Relaxed structures from a DFT study of TaBr4 adsorbed on N-terminated ε-TaN(10-11)

They can include metastable forms and reference structures, such as a clean host or a free molecule. Learned potentials proposed many of the starting structures, and made any amorphous part.

A slab (Br4N48Ta49), relaxed in rev-vdW-DF2 with the first 56 atoms held:
101
Lattice="10.7408 0 0 0 10.4199 0 0 0 25" pbc="T T F"
N 3.712 1.023 6
N 9.083 3.628 6
N 3.712 6.233 6
N 9.083 8.838 6
Ta 5.541 0 6.553
Ta 0.17 2.605 6.553
Ta 5.541 5.21 6.553
Ta 0.17 7.815 6.553
Ta 2.224 0 6.961
N 7.594 0.559 6.961
Ta 7.594 2.605 6.961
N 2.224 3.164 6.961
Ta 2.224 5.21 6.961
N 7.594 5.769 6.961
Ta 7.594 7.815 6.961
N 2.224 8.374 6.961
Ta 9.648 0 7.369
Ta 4.277 2.605 7.369
Ta 9.648 5.21 7.369
Ta 4.277 7.815 7.369
N 0.735 1.023 7.922
N 6.106 3.628 7.922
N 0.735 6.233 7.922
N 6.106 8.838 7.922
N 5.292 1.023 8.447
N 10.662 3.628 8.447
N 5.292 6.233 8.447
N 10.662 8.838 8.447
Ta 7.12 0 9
Ta 1.75 2.605 9
Ta 7.12 5.21 9
Ta 1.75 7.815 9
Ta 3.803 0 9.408
N 9.174 0.559 9.408
Ta 9.174 2.605 9.408
N 3.803 3.164 9.408
Ta 3.803 5.21 9.408
N 9.174 5.769 9.408
Ta 9.174 7.815 9.408
N 3.803 8.374 9.408
Ta 0.486 0 9.816
Ta 5.857 2.605 9.816
Ta 0.486 5.21 9.816
Ta 5.857 7.815 9.816
N 2.315 1.023 10.369
N 7.685 3.628 10.369
N 2.315 6.233 10.369
N 7.685 8.838 10.369
N 6.872 1.023 10.894
N 1.501 3.628 10.894
N 6.872 6.233 10.894
N 1.501 8.838 10.894
Ta 8.7 0 11.447
Ta 3.33 2.605 11.447
Ta 8.7 5.21 11.447
Ta 3.33 7.815 11.447
N 0.018 0.553 11.848
Ta 0.018 2.596 11.842
N 5.392 8.39 11.819
Ta 5.382 0.011 11.864
N 5.391 3.156 11.86
Ta 5.392 5.2 11.853
N 0.012 5.762 11.853
Ta 0.017 7.809 11.858
Ta 7.442 7.798 12.249
Ta 2.072 0.01 12.277
Ta 7.451 2.599 12.268
Ta 2.066 5.209 12.278
N 3.887 1.033 12.818
N 9.272 3.633 12.782
N 3.887 6.236 12.782
N 9.262 8.838 12.776
N 8.437 0.969 13.375
N 3.055 3.612 13.354
N 8.436 6.167 13.386
N 3.038 8.804 13.355
Ta 4.944 7.86 13.836
Ta 4.985 2.629 13.94
Ta 10.368 5.168 13.904
Ta 10.363 10.375 13.911
Ta 1.48 2.599 14.243
N 6.974 8.395 14.213
N 1.607 0.613 14.276
N 7 3.191 14.27
Ta 6.838 5.182 14.263
N 1.646 5.787 14.349
Ta 1.486 7.797 14.338
Ta 6.851 0.008 14.378
Ta 3.774 5.268 14.586
Ta 9.036 7.795 14.641
Ta 9.065 2.584 14.651
Ta 3.732 10.38 14.682
N 5.313 1.026 15.171
N 10.732 3.56 15.152
N 10.685 8.794 15.154
N 5.378 6.331 15.331
Ta 6.556 7.777 16.15
Br 8.257 1.228 16.662
Br 8.409 5.947 16.67
Br 2.651 9.084 16.678
Br 6.217 8.849 18.338

A slab (Br4N48Ta49), relaxed in rev-vdW-DF2 with the first 56 atoms held:
101
Lattice="10.7408 0 0 0 10.4199 0 0 0 25" pbc="T T F"
N 3.712 1.023 6
N 9.083 3.628 6
N 3.712 6.233 6
N 9.083 8.838 6
Ta 5.541 0 6.553
Ta 0.17 2.605 6.553
Ta 5.541 5.21 6.553
Ta 0.17 7.815 6.553
Ta 2.224 0 6.961
N 7.594 0.559 6.961
Ta 7.594 2.605 6.961
N 2.224 3.164 6.961
Ta 2.224 5.21 6.961
N 7.594 5.769 6.961
Ta 7.594 7.815 6.961
N 2.224 8.374 6.961
Ta 9.648 0 7.369
Ta 4.277 2.605 7.369
Ta 9.648 5.21 7.369
Ta 4.277 7.815 7.369
N 0.735 1.023 7.922
N 6.106 3.628 7.922
N 0.735 6.233 7.922
N 6.106 8.838 7.922
N 5.292 1.023 8.447
N 10.662 3.628 8.447
N 5.292 6.233 8.447
N 10.662 8.838 8.447
Ta 7.12 0 9
Ta 1.75 2.605 9
Ta 7.12 5.21 9
Ta 1.75 7.815 9
Ta 3.803 0 9.408
N 9.174 0.559 9.408
Ta 9.174 2.605 9.408
N 3.803 3.164 9.408
Ta 3.803 5.21 9.408
N 9.174 5.769 9.408
Ta 9.174 7.815 9.408
N 3.803 8.374 9.408
Ta 0.486 0 9.816
Ta 5.857 2.605 9.816
Ta 0.486 5.21 9.816
Ta 5.857 7.815 9.816
N 2.315 1.023 10.369
N 7.685 3.628 10.369
N 2.315 6.233 10.369
N 7.685 8.838 10.369
N 6.872 1.023 10.894
N 1.501 3.628 10.894
N 6.872 6.233 10.894
N 1.501 8.838 10.894
Ta 8.7 0 11.447
Ta 3.33 2.605 11.447
Ta 8.7 5.21 11.447
Ta 3.33 7.815 11.447
N 5.376 3.154 11.85
Ta 5.397 10.398 11.848
N 0.017 0.554 11.852
Ta 0.023 2.599 11.854
Ta 5.382 5.201 11.857
N 0.011 5.767 11.866
Ta 0.022 7.811 11.855
N 5.386 8.357 11.853
Ta 7.429 2.602 12.265
Ta 2.06 5.203 12.291
Ta 7.439 7.818 12.262
Ta 2.076 10.407 12.266
N 3.917 1.009 12.787
N 9.265 3.634 12.796
N 3.882 6.236 12.788
N 9.273 8.845 12.784
N 8.425 1.01 13.33
N 3.04 8.796 13.336
N 3.074 3.579 13.386
N 8.406 6.217 13.388
Ta 10.355 0.007 13.923
Ta 4.995 2.565 13.904
Ta 10.277 5.226 13.903
Ta 4.982 7.8 13.914
N 1.675 0.565 14.326
Ta 1.483 2.571 14.264
N 6.995 3.177 14.336
Ta 6.838 5.191 14.253
Ta 1.518 7.839 14.338
N 6.987 8.403 14.306
Ta 6.894 10.409 14.264
N 1.57 5.777 14.355
Ta 9.09 2.63 14.58
Ta 9.051 7.924 14.635
Ta 3.745 10.415 14.589
Ta 3.659 5.206 14.663
N 5.376 6.178 15.145
N 5.387 0.951 15.15
N 10.735 8.839 15.153
N 10.73 3.599 15.281
Ta 1.337 4.705 16.292
Br 9.433 6.117 16.555
Br 3.716 3.548 16.758
Br 2.333 7.159 16.967
Br 0.742 3.987 18.628

A slab (Br4N48Ta49), relaxed in rev-vdW-DF2 with the first 56 atoms held:
101
Lattice="10.7408 0 0 0 10.4199 0 0 0 25" pbc="T T F"
N 3.712 1.023 6
N 9.083 3.628 6
N 3.712 6.233 6
N 9.083 8.838 6
Ta 5.541 0 6.553
Ta 0.17 2.605 6.553
Ta 5.541 5.21 6.553
Ta 0.17 7.815 6.553
Ta 2.224 0 6.961
N 7.594 0.559 6.961
Ta 7.594 2.605 6.961
N 2.224 3.164 6.961
Ta 2.224 5.21 6.961
N 7.594 5.769 6.961
Ta 7.594 7.815 6.961
N 2.224 8.374 6.961
Ta 9.648 0 7.369
Ta 4.277 2.605 7.369
Ta 9.648 5.21 7.369
Ta 4.277 7.815 7.369
N 0.735 1.023 7.922
N 6.106 3.628 7.922
N 0.735 6.233 7.922
N 6.106 8.838 7.922
N 5.292 1.023 8.447
N 10.662 3.628 8.447
N 5.292 6.233 8.447
N 10.662 8.838 8.447
Ta 7.12 0 9
Ta 1.75 2.605 9
Ta 7.12 5.21 9
Ta 1.75 7.815 9
Ta 3.803 0 9.408
N 9.174 0.559 9.408
Ta 9.174 2.605 9.408
N 3.803 3.164 9.408
Ta 3.803 5.21 9.408
N 9.174 5.769 9.408
Ta 9.174 7.815 9.408
N 3.803 8.374 9.408
Ta 0.486 0 9.816
Ta 5.857 2.605 9.816
Ta 0.486 5.21 9.816
Ta 5.857 7.815 9.816
N 2.315 1.023 10.369
N 7.685 3.628 10.369
N 2.315 6.233 10.369
N 7.685 8.838 10.369
N 6.872 1.023 10.894
N 1.501 3.628 10.894
N 6.872 6.233 10.894
N 1.501 8.838 10.894
Ta 8.7 0 11.447
Ta 3.33 2.605 11.447
Ta 8.7 5.21 11.447
Ta 3.33 7.815 11.447
N 0.007 0.55 11.841
N 5.39 3.183 11.806
Ta 0.025 7.794 11.849
N 5.388 8.369 11.847
Ta 0.016 2.598 11.867
Ta 5.389 5.215 11.854
N 0.023 5.754 11.862
Ta 5.396 10.407 11.851
Ta 7.43 2.6 12.292
Ta 2.082 5.217 12.28
Ta 7.444 7.808 12.267
Ta 2.058 10.405 12.262
N 3.878 1.004 12.774
N 9.258 3.632 12.814
N 3.893 6.245 12.801
N 9.277 8.83 12.784
N 8.437 0.98 13.375
N 3.051 3.612 13.369
N 8.424 6.198 13.352
N 3.054 8.829 13.355
Ta 4.913 2.604 13.814
Ta 10.382 5.221 13.927
Ta 4.989 7.835 13.917
Ta 10.362 10.418 13.902
N 1.631 0.559 14.325
Ta 1.49 2.57 14.257
Ta 6.867 5.212 14.343
N 1.643 5.816 14.308
Ta 1.493 7.82 14.269
N 7.015 8.402 14.312
Ta 6.872 10.393 14.293
N 6.952 3.149 14.373
Ta 3.715 0.079 14.6
Ta 9.107 7.822 14.582
Ta 9.12 2.594 14.671
Ta 3.765 5.212 14.674
N 5.388 6.27 15.122
N 5.387 1.053 15.241
N 0.017 3.567 15.162
N 10.737 8.804 15.155
Ta 5.799 2.791 16.302
Br 8.128 1.105 16.678
Br 7.542 4.633 17.034
Br 3.693 4.372 17.141
Br 5.037 1.538 18.377

A slab (Br4N48Ta49), relaxed in rev-vdW-DF2 with the first 56 atoms held:
101
Lattice="10.7408 0 0 0 10.4199 0 0 0 25" pbc="T T F"
N 3.712 1.023 6
N 9.083 3.628 6
N 3.712 6.233 6
N 9.083 8.838 6
Ta 5.541 0 6.553
Ta 0.17 2.605 6.553
Ta 5.541 5.21 6.553
Ta 0.17 7.815 6.553
Ta 2.224 0 6.961
N 7.594 0.559 6.961
Ta 7.594 2.605 6.961
N 2.224 3.164 6.961
Ta 2.224 5.21 6.961
N 7.594 5.769 6.961
Ta 7.594 7.815 6.961
N 2.224 8.374 6.961
Ta 9.648 0 7.369
Ta 4.277 2.605 7.369
Ta 9.648 5.21 7.369
Ta 4.277 7.815 7.369
N 0.735 1.023 7.922
N 6.106 3.628 7.922
N 0.735 6.233 7.922
N 6.106 8.838 7.922
N 5.292 1.023 8.447
N 10.662 3.628 8.447
N 5.292 6.233 8.447
N 10.662 8.838 8.447
Ta 7.12 0 9
Ta 1.75 2.605 9
Ta 7.12 5.21 9
Ta 1.75 7.815 9
Ta 3.803 0 9.408
N 9.174 0.559 9.408
Ta 9.174 2.605 9.408
N 3.803 3.164 9.408
Ta 3.803 5.21 9.408
N 9.174 5.769 9.408
Ta 9.174 7.815 9.408
N 3.803 8.374 9.408
Ta 0.486 0 9.816
Ta 5.857 2.605 9.816
Ta 0.486 5.21 9.816
Ta 5.857 7.815 9.816
N 2.315 1.023 10.369
N 7.685 3.628 10.369
N 2.315 6.233 10.369
N 7.685 8.838 10.369
N 6.872 1.023 10.894
N 1.501 3.628 10.894
N 6.872 6.233 10.894
N 1.501 8.838 10.894
Ta 8.7 0 11.447
Ta 3.33 2.605 11.447
Ta 8.7 5.21 11.447
Ta 3.33 7.815 11.447
Ta 0.026 2.584 11.849
N 5.388 3.159 11.847
N 0.007 5.76 11.841
N 5.39 8.393 11.806
Ta 5.389 0.005 11.854
N 0.023 0.544 11.862
Ta 5.395 5.197 11.851
Ta 0.016 7.807 11.867
Ta 2.082 0.007 12.28
Ta 7.444 2.598 12.268
Ta 2.058 5.195 12.262
Ta 7.43 7.809 12.292
N 3.893 1.035 12.801
N 9.277 3.62 12.784
N 3.878 6.214 12.774
N 9.259 8.841 12.814
N 8.424 0.988 13.352
N 3.054 3.619 13.355
N 8.438 6.19 13.375
N 3.051 8.822 13.369
Ta 4.913 7.814 13.814
Ta 10.382 0.011 13.926
Ta 4.99 2.626 13.918
Ta 10.363 5.208 13.902
Ta 6.866 0.002 14.344
N 1.644 0.606 14.308
Ta 1.493 2.61 14.269
N 7.015 3.193 14.312
Ta 6.871 5.183 14.293
N 1.631 5.769 14.325
Ta 1.49 7.78 14.257
N 6.952 8.358 14.373
Ta 9.108 2.612 14.582
Ta 3.715 5.289 14.6
Ta 3.766 0.002 14.674
Ta 9.12 7.805 14.671
N 5.388 1.06 15.122
N 10.737 3.594 15.155
N 5.387 6.263 15.241
N 0.017 8.777 15.162
Ta 5.8 8.002 16.302
Br 8.13 6.314 16.678
Br 7.544 9.843 17.035
Br 3.693 9.58 17.141
Br 5.045 6.751 18.379
